Relaxed structures: CN

In CN, one C atom in 32 was replaced by Al, Ga or Ge. All runs used one cell of 64 atoms, in which the atoms and the lattice relaxed.

CN (Pnnm), relaxed in r2SCAN+D3(BJ)-ATM:
{"group": "Pnnm", "cell": {"a": 3.928, "b": 5.282, "c": 2.361}, "sites": [["C", "4g", 0.0495, 0.1458, 0], ["N", "4g", 0.2433, 0.1914, 0.5]]}

Ga substituting for C in CN (Pnnm), 1 in 32, spin-polarized, relaxed in HSE06:
64
Lattice="-7.9157 0.0211 0 3.9721 -5.3306 4.7647 -3.9721 5.3306 4.7647" pbc="T T T"
N -0.927 -1.11 1.194
N -4.9 -1.039 1.187
N -3.048 1.047 1.206
N -6.812 1.046 1.404
N -2.926 -1.602 2.384
N 1.036 -1.592 2.37
C -4.156 -0.766 2.386
C -0.172 -0.776 2.387
C -7.683 0.826 2.438
C -3.786 0.795 2.4
N -8.964 1.669 2.372
N -4.921 1.717 2.435
C -1.743 -3.414 3.51
C 2.078 -3.384 3.56
C -2.148 -1.868 3.565
C -6.153 -1.834 3.557
N -4.909 -1.027 3.575
N -0.944 -1.015 3.571
N -2.998 1.012 3.58
N -6.981 1.065 3.618
C -5.751 1.896 3.59
C -1.795 1.871 3.56
C -10.074 3.442 3.558
C -6.166 3.446 3.565
Ga -3.798 -4.561 4.765
C 0.166 -4.529 4.765
N -1.03 -3.687 4.765
N -5.187 -3.537 4.765
N -2.915 -1.643 4.765
N 1.018 -1.593 4.765
C -4.147 -0.784 4.765
C -0.193 -0.758 4.765
C -7.742 0.818 4.765
C -3.76 0.775 4.765
N -8.956 1.665 4.765
N -4.986 1.652 4.765
N -2.899 3.594 4.765
N -6.899 3.726 4.765
C -4.172 4.168 4.765
C -8.12 4.561 4.765
N -2.998 1.012 5.949
N -6.981 1.065 5.912
C -5.751 1.896 5.939
C -1.743 -3.414 6.019
C 2.078 -3.384 5.969
C -2.148 -1.868 5.964
C -6.153 -1.834 5.972
N -4.909 -1.027 5.955
N -0.944 -1.015 5.959
C -1.795 1.871 5.969
C -10.074 3.442 5.972
C -6.166 3.446 5.964
N -2.926 -1.602 7.145
C -4.156 -0.766 7.144
C -0.172 -0.776 7.142
C -7.683 0.826 7.091
C -3.786 0.795 7.13
N -4.921 1.717 7.094
N 1.036 -1.592 7.159
N -8.964 1.669 7.158
N -6.812 1.046 8.125
N -0.927 -1.11 8.336
N -4.9 -1.039 8.342
N -3.048 1.047 8.323

Ga substituting for C in CN (Pnnm), 1 in 32, spin-polarized, relaxed in PBEsol:
64
Lattice="-7.9461 0.0183 0 3.9854 -5.3536 4.7722 -3.9854 5.3536 4.7722" pbc="T T T"
N -0.941 -1.113 1.199
N -4.926 -1.041 1.188
N -3.052 1.043 1.207
N -6.831 1.055 1.407
N -2.943 -1.62 2.389
N 1.034 -1.603 2.373
C -4.177 -0.773 2.389
C -0.181 -0.783 2.388
C -7.704 0.832 2.439
C -3.795 0.795 2.403
N -8.995 1.681 2.376
N -4.93 1.727 2.44
C -1.743 -3.43 3.517
C 2.09 -3.399 3.565
C -2.161 -1.876 3.571
C -6.182 -1.843 3.562
N -4.933 -1.028 3.581
N -0.952 -1.013 3.576
N -3.003 1.006 3.586
N -7.003 1.063 3.623
C -5.764 1.9 3.596
C -1.798 1.875 3.566
C -10.121 3.454 3.566
C -6.192 3.457 3.57
Ga -3.807 -4.587 4.772
C 0.171 -4.551 4.772
N -1.027 -3.698 4.772
N -5.198 -3.545 4.772
N -2.929 -1.655 4.772
N 1.017 -1.603 4.772
C -4.169 -0.791 4.772
C -0.199 -0.763 4.772
C -7.768 0.822 4.772
C -3.768 0.776 4.772
N -8.986 1.676 4.772
N -5 1.659 4.772
N -2.922 3.59 4.772
N -6.931 3.729 4.772
C -4.192 4.221 4.772
C -8.154 4.576 4.772
N -7.003 1.063 5.921
C -5.764 1.9 5.948
C -1.743 -3.43 6.027
C 2.09 -3.399 5.979
C -2.161 -1.876 5.973
C -6.182 -1.843 5.982
N -4.933 -1.028 5.964
N -0.952 -1.013 5.968
N -3.003 1.006 5.958
C -1.798 1.875 5.979
C -10.121 3.454 5.978
C -6.192 3.457 5.974
C -7.704 0.832 7.105
C -3.795 0.795 7.142
N -4.93 1.727 7.105
N -2.943 -1.62 7.156
N 1.034 -1.603 7.171
C -4.177 -0.773 7.156
C -0.181 -0.783 7.156
N -8.995 1.681 7.169
N -6.831 1.055 8.137
N -0.941 -1.113 8.346
N -3.052 1.043 8.337
N -4.926 -1.041 8.356

Ga substituting for C in CN (Pnnm), 1 in 32, spin-polarized, relaxed in r2SCAN:
64
Lattice="-7.9601 0.0213 0 3.9943 -5.3643 4.7766 -3.9943 5.3643 4.7766" pbc="T T T"
N -0.939 -1.108 1.197
N -4.936 -1.04 1.19
N -3.06 1.047 1.209
N -6.845 1.055 1.405
N -2.948 -1.62 2.39
N 1.035 -1.612 2.376
C -4.187 -0.77 2.391
C -0.178 -0.783 2.392
C -7.708 0.829 2.443
C -3.802 0.797 2.405
N -9.012 1.688 2.378
N -4.941 1.732 2.442
C -1.748 -3.435 3.518
C 2.095 -3.404 3.571
C -2.166 -1.882 3.574
C -6.196 -1.85 3.566
N -4.943 -1.027 3.584
N -0.954 -1.015 3.579
N -3.01 1.011 3.589
N -7.014 1.067 3.627
C -5.772 1.91 3.6
C -1.799 1.883 3.568
C -10.14 3.461 3.569
C -6.207 3.466 3.574
Ga -3.815 -4.588 4.777
C 0.171 -4.559 4.777
N -1.028 -3.705 4.777
N -5.207 -3.558 4.777
N -2.935 -1.661 4.777
N 1.017 -1.609 4.777
C -4.179 -0.788 4.777
C -0.2 -0.762 4.777
C -7.778 0.822 4.777
C -3.771 0.777 4.777
N -9.001 1.68 4.777
N -5.009 1.668 4.777
N -2.927 3.606 4.777
N -6.944 3.741 4.777
C -4.198 4.228 4.777
C -8.174 4.59 4.777
N -7.014 1.067 5.926
C -1.748 -3.435 6.035
C 2.095 -3.404 5.982
C -2.166 -1.882 5.979
C -6.196 -1.85 5.987
N -4.943 -1.027 5.969
N -0.954 -1.015 5.974
N -3.01 1.011 5.964
C -5.772 1.91 5.953
C -1.799 1.883 5.985
C -10.14 3.461 5.984
C -6.207 3.466 5.979
C -7.708 0.829 7.11
C -3.802 0.797 7.148
N -4.941 1.732 7.111
N -2.948 -1.62 7.163
N 1.035 -1.612 7.177
C -4.187 -0.77 7.162
C -0.178 -0.783 7.161
N -9.012 1.688 7.175
N -6.845 1.055 8.148
N -3.06 1.047 8.345
N -0.939 -1.108 8.356
N -4.936 -1.04 8.363

Ga substituting for C in CN (Pnnm), 1 in 32, spin-polarized, relaxed in r2SCAN+D3(BJ)-ATM:
64
Lattice="-7.9491 0.0212 0 3.9888 -5.3526 4.7724 -3.9888 5.3526 4.7724" pbc="T T T"
N -0.94 -1.104 1.196
N -4.93 -1.036 1.189
N -3.053 1.043 1.207
N -6.832 1.048 1.404
N -2.946 -1.618 2.388
N 1.032 -1.609 2.374
C -4.182 -0.768 2.389
C -0.18 -0.78 2.39
C -7.698 0.827 2.441
C -3.795 0.796 2.403
N -8.997 1.686 2.376
N -4.932 1.73 2.44
C -1.744 -3.428 3.515
C 2.094 -3.397 3.568
C -2.164 -1.878 3.571
C -6.188 -1.845 3.563
N -4.938 -1.023 3.581
N -0.955 -1.012 3.576
N -3.003 1.007 3.586
N -7.003 1.062 3.624
C -5.764 1.905 3.597
C -1.795 1.879 3.565
C -10.127 3.454 3.566
C -6.199 3.458 3.571
Ga -3.808 -4.576 4.772
C 0.172 -4.55 4.772
N -1.025 -3.695 4.772
N -5.198 -3.547 4.772
N -2.933 -1.659 4.772
N 1.014 -1.607 4.772
C -4.174 -0.786 4.772
C -0.201 -0.761 4.772
C -7.767 0.821 4.772
C -3.765 0.775 4.772
N -8.987 1.679 4.772
N -5 1.665 4.772
N -2.925 3.597 4.772
N -6.937 3.731 4.772
C -4.195 4.218 4.772
C -8.163 4.58 4.772
N -7.003 1.062 5.921
C -5.764 1.905 5.948
C -1.744 -3.428 6.029
C 2.094 -3.397 5.977
C -2.164 -1.878 5.974
C -6.188 -1.845 5.982
N -4.938 -1.023 5.964
N -0.955 -1.012 5.969
N -3.003 1.007 5.959
C -1.795 1.879 5.979
C -10.127 3.454 5.979
C -6.199 3.458 5.974
C -7.698 0.827 7.104
C -3.795 0.796 7.142
N -4.932 1.73 7.105
N -2.946 -1.618 7.157
N 1.032 -1.609 7.171
C -4.182 -0.768 7.156
C -0.18 -0.78 7.155
N -8.997 1.686 7.169
N -6.832 1.048 8.141
N -0.94 -1.104 8.349
N -3.053 1.043 8.337
N -4.93 -1.036 8.356
